Relaxed point defects in LiAlO2 (R-3m)

Each is one defect in a periodic cell, named by the atoms that it adds and removes. Nearby atoms may have rearranged, and its site needn't be the most stable one. Unless it was free, the lattice is the bulk crystal's, which may come from another functional.

F in place of one O atom (Al22FLi22O43, charge -1), loosely relaxed in r2SCAN:
88
Lattice="-1.3983 -0.8073 9.4406 -8.39 1.6147 -4.7203 2.7967 -8.0733 -4.7203" pbc="T T T"
Al -5.594 -4.945 -7.187
Al -1.429 -7.259 -7.096
O -2.828 -6.441 -6.104
O -4.195 -4.061 -6.101
F -5.577 -6.47 -4.996
Li -1.397 -5.651 -4.735
Li -4.092 -5.579 -4.698
Li -5.595 -3.286 -4.733
Li -6.991 -0.828 -4.732
O 1.292 -7.204 -3.548
O -1.421 -7.265 -3.375
O -2.796 -4.838 -3.37
O -0.017 -4.828 -3.398
O -6.987 -2.442 -3.378
O -4.197 -2.412 -3.367
O -5.607 0.005 -3.395
O -5.59 -4.782 -3.289
Al -7.087 0.863 -2.455
Al -5.59 -6.462 -2.401
Al 0.002 -6.461 -2.404
Al 1.407 -4.063 -2.377
Al -1.4 -4.038 -2.371
Al -5.614 -1.593 -2.364
Al -2.806 -1.607 -2.361
Al -2.79 -6.468 -2.331
Al -6.988 -4.029 -2.335
Al -4.2 -4.022 -2.332
O -1.39 -5.651 -1.351
O 1.403 -5.682 -1.387
O 0.003 -3.253 -1.359
O -7.022 -0.781 -1.378
O -7.002 -5.647 -1.34
O -4.178 -5.641 -1.337
O -5.597 -3.188 -1.306
O -2.798 -3.226 -1.344
O -4.217 -0.792 -1.35
O -1.433 -0.826 -1.321
Li -4.196 -7.256 -0.021
Li -1.4 -7.276 0.002
Li 1.306 -7.219 0.019
Li -5.582 -4.845 -0.024
Li -2.799 -4.843 0.002
Li -0.004 -4.846 -0.015
Li -6.98 -2.428 0.002
Li -4.206 -2.401 0.009
Li -1.41 -2.429 -0.017
Li -8.393 -0.128 0.021
Li -5.651 0.038 -0.007
Li -2.824 0.002 -0.017
O -5.49 -6.394 1.182
O -0.006 -1.734 1.177
O -2.779 -6.455 1.327
O -1.404 -4.057 1.331
O -6.989 -4.043 1.322
O -4.176 -4.012 1.335
O -2.791 -1.607 1.328
O 0 -6.461 1.35
O -8.385 -1.627 1.353
O -5.588 -1.623 1.362
O -6.935 0.767 1.441
Al -1.402 -5.653 2.349
Al -4.194 -5.644 2.318
Al -2.783 -3.211 2.349
Al 0 -3.225 2.318
Al -1.31 -0.752 2.256
Al -0.016 -8.081 2.385
Al -5.591 -3.25 2.352
Al -6.976 -0.82 2.394
Al -4.173 -0.808 2.362
O -1.376 -2.406 3.338
O -2.762 0.011 3.342
O -1.422 -7.259 3.362
O -2.795 -4.838 3.364
O -0.007 -4.838 3.368
O -6.987 -2.447 3.377
O -4.181 -2.426 3.378
O -8.389 -0.02 3.384
O -5.556 -0.023 3.422
Li -0.013 -6.456 4.699
Li -4.183 -4.02 4.71
Li -1.401 -4.048 4.709
Li -5.582 -1.616 4.725
Li -2.743 -1.587 4.707
O -2.804 -3.232 6.065
O -4.208 -0.805 6.068
O -1.456 -0.844 6.151
Al -1.408 -2.434 7.106
Li -1.392 -0.805 9.387

F in place of one O atom (Al22FLi22O43, atomic moments summing to 0.5 μB), loosely relaxed in r2SCAN:
88
Lattice="-1.3983 -0.8073 9.4406 -8.39 1.6147 -4.7203 2.7967 -8.0733 -4.7203" pbc="T T T"
Al -5.597 -4.85 -7.173
O -2.826 -6.459 -6.096
O -4.21 -4.058 -6.095
F -5.58 -6.46 -5.335
Li -1.395 -5.653 -4.728
Li -4.12 -5.605 -4.655
Li -5.593 -3.263 -4.727
Li -6.984 -0.834 -4.741
O 1.353 -7.241 -3.458
O -1.408 -7.265 -3.379
O -2.794 -4.843 -3.371
O -0.007 -4.839 -3.387
O -6.99 -2.431 -3.378
O -4.195 -2.422 -3.375
O -5.591 -0.003 -3.402
O -4.174 -7.28 -3.324
O -5.592 -4.82 -3.326
Al -5.593 -6.46 -2.358
Al -0.002 -6.46 -2.379
Al -1.399 -4.038 -2.367
Al -5.598 -1.611 -2.368
Al -2.799 -1.613 -2.365
Al -7 0.809 -2.449
Al -2.792 -6.464 -2.345
Al -6.99 -4.031 -2.345
Al -4.195 -4.03 -2.345
O 1.412 -5.676 -1.377
O -7.008 -0.782 -1.373
O -4.206 -0.8 -1.355
O -1.39 -5.653 -1.347
O -6.998 -5.647 -1.335
O -4.186 -5.646 -1.333
O -5.594 -3.207 -1.328
O -2.796 -3.229 -1.346
O 0.002 -3.242 -1.35
O -1.415 -0.817 -1.334
Li -4.179 -7.26 -0.022
Li -1.401 -7.273 0
Li -5.577 -4.832 -0.022
Li -2.795 -4.846 -0.001
Li -0.003 -4.842 -0.006
Li -6.983 -2.421 -0.001
Li -4.2 -2.412 -0.002
Li -1.409 -2.442 -0.026
Li -5.624 0.018 -0.006
Li -2.826 0.002 -0.027
Li 1.331 -7.229 0.061
Li -8.393 -0.083 0.065
O -2.79 -6.458 1.337
O -5.556 -6.436 1.272
O -6.993 -4.031 1.318
O -4.192 -4.029 1.34
O -1.402 -4.044 1.336
O -0.003 -1.663 1.267
O -5.593 -1.615 1.349
O -2.806 -1.617 1.32
O -0.001 -6.459 1.351
O -8.39 -1.618 1.351
Al -4.195 -5.65 2.344
Al -0.002 -3.229 2.343
Al -1.396 -0.803 2.264
Al -0.006 -8.078 2.375
Al -1.401 -5.649 2.353
Al -5.594 -3.233 2.352
Al -2.795 -3.227 2.351
Al -6.985 -0.812 2.378
Al -4.193 -0.805 2.355
O -1.389 -2.398 3.345
O -2.767 -0.003 3.346
O -1.412 -7.262 3.367
O -2.801 -4.841 3.369
O -0.005 -4.835 3.372
O -6.991 -2.436 3.372
O -4.19 -2.425 3.369
O -8.388 -0.01 3.388
O -5.575 -0.009 3.396
Li -0.017 -6.446 4.694
Li -4.192 -4.023 4.717
Li -1.409 -4.04 4.715
Li -5.585 -1.62 4.719
Li -2.773 -1.599 4.713
O -2.798 -3.23 6.064
O -4.196 -0.806 6.064
O -1.419 -0.82 6.112
Al 0 -4.85 7.069
Al -1.404 -2.426 7.095
Al -5.601 0.001 7.068
Li -1.398 -0.808 9.41
